Relaxed crystal structures

Hf3Ti5C4 (R3m), relaxed in r2SCAN:
{"group": "R3m", "cell": {"a": 6.279, "c": 15.402}, "sites": [["Hf", "9b", 0.5031, 0.4969, 0.2495], ["Ti", "3a", 0, 0, 0.2385], ["Ti", "9b", 0.4884, 0.5116, 0.7523], ["Ti", "3a", 0, 0, 0.7592], ["C", "3a", 0, 0, 0.0033], ["C", "9b", 0.5012, 0.4988, 0.4967]]}

HfWC2 (P63/mmc), relaxed in revTPSS:
{"group": "P6_3/mmc", "cell": {"a": 3.113, "c": 10.566}, "sites": [["Hf", "2a", 0, 0, 0], ["W", "2d", "2/3", "1/3", 0.25], ["C", "4f", "1/3", "2/3", 0.1304]]}
